Relaxed structures from a DFT study of Rh(C2H4)2Cp adsorbed on Rh(211) precovered with 15.7 H per nm²

They can include metastable forms and reference structures, such as a clean host or a free molecule. Learned potentials proposed many of the starting structures, and made any amorphous part.

A slab (H28Rh120), relaxed in rev-vdW-DF2 with the first 60 atoms held:
148
Lattice="13.4753 0 0 -2.6951 13.2031 0 0 0 22.5" pbc="T T F"
Rh 6.738 0 6
Rh -0.27 1.32 6
Rh 6.199 2.641 6
Rh -0.808 3.961 6
Rh 5.66 5.281 6
Rh -1.347 6.601 6
Rh 5.121 7.922 6
Rh -1.887 9.242 6
Rh 4.582 10.562 6
Rh -2.426 11.883 6
Rh 2.156 0.44 6.778
Rh 8.624 1.76 6.778
Rh 1.617 3.081 6.778
Rh 8.085 4.401 6.778
Rh 1.078 5.721 6.778
Rh 7.546 7.042 6.778
Rh 0.539 8.362 6.778
Rh 7.007 9.682 6.778
Rh 0 11.002 6.778
Rh 6.468 12.323 6.778
Rh 11.05 0.88 7.556
Rh 4.043 2.2 7.556
Rh 10.511 3.521 7.556
Rh 3.504 4.841 7.556
Rh 9.972 6.161 7.556
Rh 2.965 7.482 7.556
Rh 9.433 8.802 7.556
Rh 2.426 10.122 7.556
Rh 8.894 11.443 7.556
Rh 1.887 12.763 7.556
Rh 0 0 8.334
Rh 6.468 1.32 8.334
Rh -0.539 2.641 8.334
Rh 5.929 3.961 8.334
Rh -1.078 5.281 8.334
Rh 5.39 6.601 8.334
Rh -1.617 7.922 8.334
Rh 4.851 9.242 8.334
Rh -2.156 10.562 8.334
Rh 4.312 11.883 8.334
Rh 8.894 0.44 9.112
Rh 1.887 1.76 9.112
Rh 8.355 3.081 9.112
Rh 1.347 4.401 9.112
Rh 7.816 5.721 9.112
Rh 0.808 7.042 9.112
Rh 7.277 8.362 9.112
Rh 0.27 9.682 9.112
Rh 6.738 11.002 9.112
Rh -0.269 12.323 9.112
Rh 4.312 0.88 9.89
Rh 10.78 2.2 9.89
Rh 3.773 3.521 9.89
Rh 10.241 4.841 9.89
Rh 3.234 6.161 9.89
Rh 9.702 7.482 9.89
Rh 2.695 8.802 9.89
Rh 9.163 10.122 9.89
Rh 2.156 11.443 9.89
Rh 8.624 12.763 9.89
Rh 13.193 1.322 10.638
Rh 6.182 2.637 10.65
Rh 12.653 3.959 10.645
Rh 5.648 5.282 10.646
Rh 12.115 6.6 10.646
Rh 5.111 7.922 10.637
Rh 11.57 9.24 10.649
Rh 4.569 10.561 10.646
Rh 11.038 11.878 10.638
Rh 4.025 13.201 10.65
Rh 2.131 0.435 11.415
Rh 8.601 1.751 11.428
Rh 1.591 3.081 11.419
Rh 8.059 4.391 11.425
Rh 1.053 5.72 11.426
Rh 7.523 7.036 11.417
Rh 0.513 8.355 11.426
Rh 6.985 9.685 11.419
Rh -0.025 10.992 11.418
Rh 6.446 12.32 11.424
Rh 11.055 0.879 12.198
Rh 4.033 2.197 12.196
Rh 10.503 3.522 12.189
Rh 3.496 4.838 12.191
Rh 9.965 6.159 12.191
Rh 2.97 7.484 12.187
Rh 9.422 8.797 12.192
Rh 2.42 10.123 12.192
Rh 8.899 11.445 12.199
Rh 1.878 12.759 12.196
Rh 0.017 0.002 12.989
Rh 6.43 1.311 13.036
Rh 12.916 2.607 13.016
Rh 5.886 3.958 13.033
Rh 12.363 5.269 13.033
Rh 5.363 6.626 13.014
Rh 11.82 7.918 13.035
Rh 4.837 9.212 13.014
Rh 11.286 10.585 13.018
Rh 4.283 11.87 13.038
Rh 1.836 1.743 13.746
Rh 7.221 8.351 13.747
Rh -0.322 12.318 13.746
Rh 8.887 0.433 13.782
Rh 8.327 3.077 13.787
Rh 1.319 4.382 13.784
Rh 7.774 5.726 13.78
Rh 0.796 7.039 13.787
Rh 0.236 9.688 13.783
Rh 6.724 10.988 13.776
H 7.139 0.067 14.202
H 6.578 2.723 14.202
H -0.414 3.999 14.198
H 6.033 5.387 14.197
H -0.951 6.681 14.199
H -1.511 9.357 14.198
H 4.986 10.62 14.196
Rh 4.284 0.873 14.494
Rh 10.78 2.217 14.484
Rh 3.753 3.512 14.492
Rh 10.222 4.841 14.49
Rh 3.245 6.163 14.48
Rh 9.677 7.478 14.491
Rh 2.707 8.805 14.48
Rh 9.163 10.101 14.485
Rh 2.138 11.442 14.493
Rh 8.679 12.772 14.543
H 10.353 13.112 14.691
H 2.496 0.506 14.935
H 1.968 3.142 14.948
H 1.456 5.796 14.95
H 7.887 7.117 14.948
H 7.368 9.752 14.94
H 0.351 11.083 14.947
H 9.001 1.832 14.953
H 8.443 4.48 14.956
H 0.917 8.441 14.95
H 6.911 12.406 14.957
H 3.653 7.621 15.382
H 11.502 1.01 15.536
H 4.55 2.296 15.489
H 11.053 3.643 15.479
H 4.039 4.939 15.473
H 10.488 6.273 15.48
H 9.96 8.897 15.491
H 2.963 10.24 15.472
H 9.348 11.492 15.539
H 2.397 12.873 15.487

A slab (H28Rh120), relaxed in rev-vdW-DF2 with the first 60 atoms held:
148
Lattice="13.4753 0 0 -2.6951 13.2031 0 0 0 22.5" pbc="T T F"
Rh 6.738 0 6
Rh -0.27 1.32 6
Rh 6.199 2.641 6
Rh -0.808 3.961 6
Rh 5.66 5.281 6
Rh -1.347 6.601 6
Rh 5.121 7.922 6
Rh -1.887 9.242 6
Rh 4.582 10.562 6
Rh -2.426 11.883 6
Rh 2.156 0.44 6.778
Rh 8.624 1.76 6.778
Rh 1.617 3.081 6.778
Rh 8.085 4.401 6.778
Rh 1.078 5.721 6.778
Rh 7.546 7.042 6.778
Rh 0.539 8.362 6.778
Rh 7.007 9.682 6.778
Rh 0 11.002 6.778
Rh 6.468 12.323 6.778
Rh 11.05 0.88 7.556
Rh 4.043 2.2 7.556
Rh 10.511 3.521 7.556
Rh 3.504 4.841 7.556
Rh 9.972 6.161 7.556
Rh 2.965 7.482 7.556
Rh 9.433 8.802 7.556
Rh 2.426 10.122 7.556
Rh 8.894 11.443 7.556
Rh 1.887 12.763 7.556
Rh 0 0 8.334
Rh 6.468 1.32 8.334
Rh -0.539 2.641 8.334
Rh 5.929 3.961 8.334
Rh -1.078 5.281 8.334
Rh 5.39 6.601 8.334
Rh -1.617 7.922 8.334
Rh 4.851 9.242 8.334
Rh -2.156 10.562 8.334
Rh 4.312 11.883 8.334
Rh 8.894 0.44 9.112
Rh 1.887 1.76 9.112
Rh 8.355 3.081 9.112
Rh 1.347 4.401 9.112
Rh 7.816 5.721 9.112
Rh 0.808 7.042 9.112
Rh 7.277 8.362 9.112
Rh 0.27 9.682 9.112
Rh 6.738 11.002 9.112
Rh -0.269 12.323 9.112
Rh 4.312 0.88 9.89
Rh 10.78 2.2 9.89
Rh 3.773 3.521 9.89
Rh 10.241 4.841 9.89
Rh 3.234 6.161 9.89
Rh 9.702 7.482 9.89
Rh 2.695 8.802 9.89
Rh 9.163 10.122 9.89
Rh 2.156 11.443 9.89
Rh 8.624 12.763 9.89
Rh 6.726 -0.001 10.645
Rh 13.197 1.32 10.637
Rh 6.182 2.638 10.649
Rh 12.655 3.959 10.645
Rh 5.648 5.281 10.646
Rh 12.116 6.601 10.645
Rh 5.111 7.922 10.637
Rh 11.572 9.24 10.649
Rh 4.569 10.561 10.645
Rh 11.038 11.883 10.646
Rh 2.133 0.433 11.418
Rh 8.599 1.755 11.426
Rh 1.593 3.08 11.418
Rh 8.06 4.392 11.426
Rh 1.054 5.72 11.425
Rh 7.523 7.034 11.419
Rh 0.513 8.356 11.426
Rh 6.983 9.682 11.418
Rh -0.025 10.994 11.426
Rh 6.444 12.321 11.425
Rh 11.055 0.881 12.186
Rh 4.033 2.197 12.195
Rh 10.504 3.522 12.19
Rh 3.498 4.838 12.19
Rh 9.966 6.159 12.192
Rh 2.97 7.483 12.186
Rh 9.423 8.799 12.195
Rh 2.419 10.124 12.19
Rh 8.888 11.439 12.19
Rh 1.881 12.761 12.192
Rh 13.449 0.023 13.012
Rh 6.434 1.311 13.035
Rh 12.922 2.609 13.013
Rh 5.887 3.958 13.034
Rh 12.363 5.27 13.031
Rh 5.363 6.625 13.012
Rh 11.824 7.913 13.035
Rh 4.837 9.211 13.013
Rh 11.277 10.559 13.034
Rh 4.278 11.871 13.031
Rh 1.829 1.75 13.749
Rh 7.22 8.352 13.749
Rh 8.884 0.435 13.789
Rh 8.334 3.076 13.789
Rh 1.32 4.384 13.783
Rh 7.777 5.726 13.782
Rh 0.799 7.037 13.789
Rh 0.249 9.678 13.789
Rh 6.71 10.986 13.783
Rh -0.308 12.327 13.782
H 7.138 0.072 14.2
H 6.584 2.724 14.201
H -0.413 4.012 14.195
H 6.037 5.386 14.197
H -0.947 6.674 14.2
H -1.501 9.326 14.201
H 4.977 10.613 14.195
H -2.049 11.988 14.197
Rh 4.289 0.879 14.492
Rh 10.796 2.203 14.48
Rh 3.753 3.512 14.492
Rh 10.227 4.841 14.491
Rh 3.248 6.163 14.48
Rh 9.679 7.481 14.492
Rh 2.711 8.804 14.48
Rh 9.143 10.114 14.492
Rh 2.142 11.442 14.491
Rh 8.638 12.765 14.48
H 2.5 0.515 14.949
H 7.89 7.117 14.949
H 9.007 1.832 14.958
H 1.964 3.147 14.951
H 8.449 4.481 14.958
H 1.457 5.795 14.951
H 0.922 8.433 14.958
H 7.354 9.749 14.951
H 0.364 11.082 14.958
H 6.847 12.396 14.951
H 11.745 1.019 15.38
H 3.66 7.621 15.38
H 4.564 2.306 15.485
H 11.069 3.641 15.463
H 4.045 4.94 15.471
H 10.492 6.274 15.48
H 9.954 8.907 15.485
H 2.984 10.242 15.463
H 9.436 11.541 15.471
H 2.406 12.876 15.48

A slab (H28Rh120), relaxed in rev-vdW-DF2 with the first 60 atoms held:
148
Lattice="13.4753 0 0 -2.6951 13.2031 0 0 0 22.5" pbc="T T F"
Rh 6.738 0 6
Rh -0.27 1.32 6
Rh 6.199 2.641 6
Rh -0.808 3.961 6
Rh 5.66 5.281 6
Rh -1.347 6.601 6
Rh 5.121 7.922 6
Rh -1.887 9.242 6
Rh 4.582 10.562 6
Rh -2.426 11.883 6
Rh 2.156 0.44 6.778
Rh 8.624 1.76 6.778
Rh 1.617 3.081 6.778
Rh 8.085 4.401 6.778
Rh 1.078 5.721 6.778
Rh 7.546 7.042 6.778
Rh 0.539 8.362 6.778
Rh 7.007 9.682 6.778
Rh 0 11.002 6.778
Rh 6.468 12.323 6.778
Rh 11.05 0.88 7.556
Rh 4.043 2.2 7.556
Rh 10.511 3.521 7.556
Rh 3.504 4.841 7.556
Rh 9.972 6.161 7.556
Rh 2.965 7.482 7.556
Rh 9.433 8.802 7.556
Rh 2.426 10.122 7.556
Rh 8.894 11.443 7.556
Rh 1.887 12.763 7.556
Rh 0 0 8.334
Rh 6.468 1.32 8.334
Rh -0.539 2.641 8.334
Rh 5.929 3.961 8.334
Rh -1.078 5.281 8.334
Rh 5.39 6.601 8.334
Rh -1.617 7.922 8.334
Rh 4.851 9.242 8.334
Rh -2.156 10.562 8.334
Rh 4.312 11.883 8.334
Rh 8.894 0.44 9.112
Rh 1.887 1.76 9.112
Rh 8.355 3.081 9.112
Rh 1.347 4.401 9.112
Rh 7.816 5.721 9.112
Rh 0.808 7.042 9.112
Rh 7.277 8.362 9.112
Rh 0.27 9.682 9.112
Rh 6.738 11.002 9.112
Rh -0.269 12.323 9.112
Rh 4.312 0.88 9.89
Rh 10.78 2.2 9.89
Rh 3.773 3.521 9.89
Rh 10.241 4.841 9.89
Rh 3.234 6.161 9.89
Rh 9.702 7.482 9.89
Rh 2.695 8.802 9.89
Rh 9.163 10.122 9.89
Rh 2.156 11.443 9.89
Rh 8.624 12.763 9.89
Rh 13.193 1.323 10.636
Rh 12.654 3.959 10.643
Rh 5.65 5.281 10.646
Rh 12.115 6.601 10.644
Rh 5.111 7.922 10.646
Rh 11.578 9.242 10.637
Rh 11.037 11.877 10.638
Rh 6.183 2.638 10.651
Rh 4.565 10.56 10.651
Rh 4.027 13.2 10.652
Rh 2.132 0.438 11.414
Rh 8.601 1.751 11.428
Rh 1.592 3.08 11.42
Rh 8.06 4.395 11.424
Rh 1.054 5.717 11.426
Rh 7.521 7.04 11.424
Rh 0.516 8.353 11.418
Rh 6.984 9.682 11.427
Rh -0.022 10.997 11.411
Rh 6.446 12.316 11.425
Rh 11.054 0.88 12.196
Rh 4.034 2.198 12.198
Rh 10.502 3.52 12.187
Rh 3.497 4.842 12.195
Rh 9.964 6.157 12.187
Rh 2.961 7.482 12.195
Rh 9.437 8.801 12.182
Rh 2.418 10.12 12.199
Rh 8.897 11.447 12.195
Rh 1.879 12.759 12.199
Rh 0.015 0 12.985
Rh 6.43 1.311 13.035
Rh 12.916 2.607 13.015
Rh 5.891 3.954 13.033
Rh 12.357 5.272 13.027
Rh 5.356 6.597 13.031
Rh 11.828 7.949 13.01
Rh 4.818 9.236 13.034
Rh 11.311 10.561 13.001
Rh 4.281 11.876 13.042
Rh 1.833 1.739 13.745
Rh 0.196 9.682 13.741
Rh -0.333 12.305 13.737
Rh 8.889 0.435 13.785
Rh 8.33 3.076 13.79
Rh 1.309 4.381 13.781
Rh 7.796 5.721 13.789
Rh 0.765 7.047 13.778
Rh 7.27 8.362 13.79
Rh 6.74 11.004 13.788
H 7.139 0.075 14.206
H 6.584 2.717 14.205
H -0.418 4.006 14.198
H 6.05 5.362 14.203
H -0.969 6.709 14.192
H 5.523 8.004 14.202
H 4.987 10.648 14.204
Rh 4.276 0.87 14.494
Rh 10.784 2.219 14.485
Rh 3.746 3.511 14.493
Rh 10.232 4.842 14.489
Rh 3.209 6.158 14.491
Rh 9.722 7.487 14.479
Rh 2.663 8.802 14.492
Rh 9.207 10.113 14.473
Rh 2.117 11.434 14.493
Rh 8.69 12.776 14.545
H 10.36 13.136 14.69
H 2.489 0.499 14.928
H 1.969 3.142 14.945
H 1.438 5.796 14.947
H 0.885 8.443 14.941
H 7.395 9.762 14.948
H 0.321 11.074 14.931
H 9.003 1.834 14.954
H 8.449 4.477 14.962
H 7.925 7.121 14.957
H 6.917 12.41 14.965
H 10.143 8.936 15.392
H 11.51 1.013 15.537
H 4.543 2.295 15.488
H 11.064 3.644 15.477
H 4.014 4.941 15.48
H 10.546 6.274 15.457
H 3.474 7.593 15.478
H 2.921 10.23 15.489
H 9.402 11.509 15.523
H 2.371 12.859 15.492

A slab (H28Rh120), relaxed in rev-vdW-DF2 with the first 60 atoms held:
148
Lattice="13.4753 0 0 -2.6951 13.2031 0 0 0 22.5" pbc="T T F"
Rh 6.738 0 6
Rh -0.27 1.32 6
Rh 6.199 2.641 6
Rh -0.808 3.961 6
Rh 5.66 5.281 6
Rh -1.347 6.601 6
Rh 5.121 7.922 6
Rh -1.887 9.242 6
Rh 4.582 10.562 6
Rh -2.426 11.883 6
Rh 2.156 0.44 6.778
Rh 8.624 1.76 6.778
Rh 1.617 3.081 6.778
Rh 8.085 4.401 6.778
Rh 1.078 5.721 6.778
Rh 7.546 7.042 6.778
Rh 0.539 8.362 6.778
Rh 7.007 9.682 6.778
Rh 0 11.002 6.778
Rh 6.468 12.323 6.778
Rh 11.05 0.88 7.556
Rh 4.043 2.2 7.556
Rh 10.511 3.521 7.556
Rh 3.504 4.841 7.556
Rh 9.972 6.161 7.556
Rh 2.965 7.482 7.556
Rh 9.433 8.802 7.556
Rh 2.426 10.122 7.556
Rh 8.894 11.443 7.556
Rh 1.887 12.763 7.556
Rh 0 0 8.334
Rh 6.468 1.32 8.334
Rh -0.539 2.641 8.334
Rh 5.929 3.961 8.334
Rh -1.078 5.281 8.334
Rh 5.39 6.601 8.334
Rh -1.617 7.922 8.334
Rh 4.851 9.242 8.334
Rh -2.156 10.562 8.334
Rh 4.312 11.883 8.334
Rh 8.894 0.44 9.112
Rh 1.887 1.76 9.112
Rh 8.355 3.081 9.112
Rh 1.347 4.401 9.112
Rh 7.816 5.721 9.112
Rh 0.808 7.042 9.112
Rh 7.277 8.362 9.112
Rh 0.27 9.682 9.112
Rh 6.738 11.002 9.112
Rh -0.269 12.323 9.112
Rh 4.312 0.88 9.89
Rh 10.78 2.2 9.89
Rh 3.773 3.521 9.89
Rh 10.241 4.841 9.89
Rh 3.234 6.161 9.89
Rh 9.702 7.482 9.89
Rh 2.695 8.802 9.89
Rh 9.163 10.122 9.89
Rh 2.156 11.443 9.89
Rh 8.624 12.763 9.89
Rh 6.725 0.001 10.644
Rh 13.193 1.319 10.646
Rh 6.188 2.64 10.637
Rh 12.649 3.958 10.649
Rh 5.648 5.278 10.645
Rh 12.116 6.6 10.645
Rh 5.108 7.919 10.642
Rh 11.577 9.241 10.644
Rh 4.569 10.563 10.643
Rh 11.037 11.882 10.644
Rh 2.131 0.436 11.425
Rh 8.601 1.753 11.418
Rh 1.59 3.075 11.426
Rh 8.061 4.4 11.418
Rh 1.052 5.71 11.419
Rh 7.522 7.039 11.425
Rh 0.514 8.357 11.414
Rh 6.974 9.675 11.433
Rh -0.027 11.003 11.419
Rh 6.445 12.316 11.426
Rh 11.045 0.878 12.193
Rh 4.046 2.201 12.187
Rh 10.501 3.518 12.195
Rh 3.496 4.839 12.19
Rh 9.967 6.16 12.192
Rh 2.96 7.478 12.184
Rh 9.428 8.801 12.191
Rh 2.42 10.123 12.184
Rh 8.888 11.442 12.191
Rh 1.88 12.761 12.189
Rh 6.442 1.344 13.011
Rh 12.902 2.634 13.034
Rh 5.915 3.929 13.012
Rh 12.362 5.277 13.038
Rh 5.353 6.588 13.027
Rh 11.832 7.917 13.037
Rh 4.808 9.233 13.034
Rh 11.287 10.553 13.035
Rh 4.273 11.88 13.028
Rh 10.749 13.196 13.032
Rh 8.296 3.069 13.749
Rh 8.853 0.446 13.782
Rh 1.88 1.759 13.791
Rh 1.325 4.398 13.792
Rh 7.782 5.7 13.782
Rh 0.799 7.062 13.756
Rh 7.25 8.352 13.788
Rh 0.27 9.659 13.755
Rh 6.709 11.001 13.788
Rh -0.29 12.316 13.792
H 7.113 0.107 14.195
H 0.13 1.4 14.199
H -0.421 4.039 14.206
H 6.047 5.329 14.194
H -0.956 6.692 14.198
H 5.507 7.986 14.2
H -1.487 9.31 14.197
H 4.962 10.651 14.2
H -2.034 11.96 14.204
Rh 4.331 0.882 14.482
Rh 10.756 2.2 14.492
Rh 3.791 3.527 14.482
Rh 10.218 4.832 14.491
Rh 3.214 6.172 14.489
Rh 9.688 7.476 14.49
Rh 2.638 8.79 14.478
Rh 9.147 10.12 14.49
Rh 2.142 11.425 14.489
Rh 8.607 12.762 14.491
H 2.541 0.516 14.959
H 8.97 1.836 14.95
H 2.001 3.16 14.959
H 8.433 4.466 14.951
H 1.454 5.817 14.96
H 7.915 7.107 14.959
H 7.372 9.756 14.964
H 0.384 11.06 14.96
H 6.83 12.405 14.958
H 4.734 2.341 15.386
H 11.568 0.992 15.48
H 11.029 3.627 15.485
H 4.044 4.965 15.468
H 10.491 6.258 15.48
H 3.432 7.594 15.502
H 9.968 8.911 15.473
H 2.901 10.2 15.501
H 9.429 11.553 15.474
H 2.432 12.86 15.468

A slab (C9H41Rh121), relaxed in rev-vdW-DF2 with the first 60 atoms held:
171
Lattice="13.4753 0 0 -2.6951 13.2031 0 0 0 27.5" pbc="T T F"
Rh 6.738 0 6
Rh -0.27 1.32 6
Rh 6.199 2.641 6
Rh -0.808 3.961 6
Rh 5.66 5.281 6
Rh -1.347 6.601 6
Rh 5.121 7.922 6
Rh -1.887 9.242 6
Rh 4.582 10.562 6
Rh -2.426 11.883 6
Rh 2.156 0.44 6.778
Rh 8.624 1.76 6.778
Rh 1.617 3.081 6.778
Rh 8.085 4.401 6.778
Rh 1.078 5.721 6.778
Rh 7.546 7.042 6.778
Rh 0.539 8.362 6.778
Rh 7.007 9.682 6.778
Rh 0 11.002 6.778
Rh 6.468 12.323 6.778
Rh 11.05 0.88 7.556
Rh 4.043 2.2 7.556
Rh 10.511 3.521 7.556
Rh 3.504 4.841 7.556
Rh 9.972 6.161 7.556
Rh 2.965 7.482 7.556
Rh 9.433 8.802 7.556
Rh 2.426 10.122 7.556
Rh 8.894 11.443 7.556
Rh 1.887 12.763 7.556
Rh 0 0 8.334
Rh 6.468 1.32 8.334
Rh -0.539 2.641 8.334
Rh 5.929 3.961 8.334
Rh -1.078 5.281 8.334
Rh 5.39 6.601 8.334
Rh -1.617 7.922 8.334
Rh 4.851 9.242 8.334
Rh -2.156 10.562 8.334
Rh 4.312 11.883 8.334
Rh 8.894 0.44 9.112
Rh 1.887 1.76 9.112
Rh 8.355 3.081 9.112
Rh 1.347 4.401 9.112
Rh 7.816 5.721 9.112
Rh 0.808 7.042 9.112
Rh 7.277 8.362 9.112
Rh 0.27 9.682 9.112
Rh 6.738 11.002 9.112
Rh -0.269 12.323 9.112
Rh 4.312 0.88 9.89
Rh 10.78 2.2 9.89
Rh 3.773 3.521 9.89
Rh 10.241 4.841 9.89
Rh 3.234 6.161 9.89
Rh 9.702 7.482 9.89
Rh 2.695 8.802 9.89
Rh 9.163 10.122 9.89
Rh 2.156 11.443 9.89
Rh 8.624 12.763 9.89
Rh 6.726 0.002 10.639
Rh 13.196 1.32 10.64
Rh 6.186 2.641 10.643
Rh 12.654 3.957 10.646
Rh 5.651 5.275 10.639
Rh 12.124 6.602 10.639
Rh 5.11 7.923 10.638
Rh 11.58 9.244 10.642
Rh 4.568 10.563 10.637
Rh 11.038 11.882 10.647
Rh 2.133 0.436 11.426
Rh 8.601 1.76 11.425
Rh 1.593 3.076 11.428
Rh 8.064 4.389 11.422
Rh 1.061 5.717 11.425
Rh 7.508 7.04 11.411
Rh 0.52 8.357 11.425
Rh 6.984 9.674 11.427
Rh -0.031 10.999 11.435
Rh 6.44 12.32 11.416
Rh 11.044 0.877 12.172
Rh 4.036 2.201 12.193
Rh 10.499 3.537 12.231
Rh 3.5 4.839 12.192
Rh 9.994 6.141 12.191
Rh 2.967 7.481 12.192
Rh 9.425 8.831 12.19
Rh 2.417 10.123 12.189
Rh 8.886 11.436 12.198
Rh 1.883 12.765 12.191
Rh 6.431 1.319 13.029
Rh 12.899 2.634 13.028
Rh 5.9 3.957 13.038
Rh 12.368 5.277 13.009
Rh 5.357 6.589 13.012
Rh 11.834 7.917 13.014
Rh 4.818 9.245 13.007
Rh 11.268 10.55 13.049
Rh 4.269 11.88 13.022
Rh 10.746 13.194 13.02
H 8.462 7.335 13.087
Rh 6.729 10.999 13.725
Rh 8.855 0.43 13.789
Rh 1.862 1.755 13.791
Rh 8.344 3.081 13.786
Rh 1.331 4.397 13.792
Rh 7.803 5.697 13.779
Rh 0.801 7.039 13.79
Rh 0.257 9.679 13.789
Rh -0.289 12.32 13.789
Rh 7.198 8.404 13.978
H 7.117 0.074 14.203
H 0.118 1.402 14.197
H 6.596 2.731 14.204
H -0.414 4.036 14.188
H 6.061 5.379 14.203
H -0.948 6.709 14.161
H 5.448 7.958 14.156
H -1.468 9.32 14.192
H 4.981 10.643 14.172
H -2.024 11.969 14.198
Rh 4.305 0.879 14.496
Rh 10.762 2.143 14.469
Rh 3.771 3.518 14.499
Rh 3.236 6.161 14.5
Rh 9.696 7.488 14.49
Rh 2.701 8.806 14.496
Rh 2.15 11.444 14.494
Rh 8.609 12.762 14.477
Rh 9.114 10.108 14.592
Rh 10.309 4.851 14.654
H 6.848 12.38 14.949
H 2.524 0.517 14.968
H 8.977 1.834 14.968
H 1.988 3.156 14.968
H 1.454 5.795 14.969
H 0.922 8.439 14.967
H 0.367 11.078 14.966
H 8.534 4.572 15.1
H 10.196 8.976 15.309
H 9.537 11.624 15.409
H 11.584 0.979 15.495
H 4.587 2.309 15.487
H 11.026 3.499 15.467
H 4.053 4.95 15.489
H 3.51 7.593 15.491
H 2.984 10.239 15.478
H 2.428 12.876 15.482
H 12.278 5.839 15.971
H 5.79 9.115 15.998
C 6.806 8.696 16.054
Rh 8.606 6.055 16.374
C 11.393 5.477 16.508
H 6.902 3.913 16.638
C 7.848 9.58 16.61
H 7.803 10.671 16.557
C 6.904 7.431 16.817
H 6.026 6.792 16.899
H 10.812 7.509 16.913
H 11.588 4.565 17.079
C 10.592 6.467 17.178
C 7.303 4.569 17.415
H 9.262 3.655 17.48
C 8.505 8.9 17.637
C 7.921 7.599 17.82
C 8.605 4.429 17.883
H 6.556 5.086 18.021
H 9.306 9.314 18.25
H 10.42 6.33 18.251
H 7.982 7.059 18.766
H 8.886 4.829 18.86
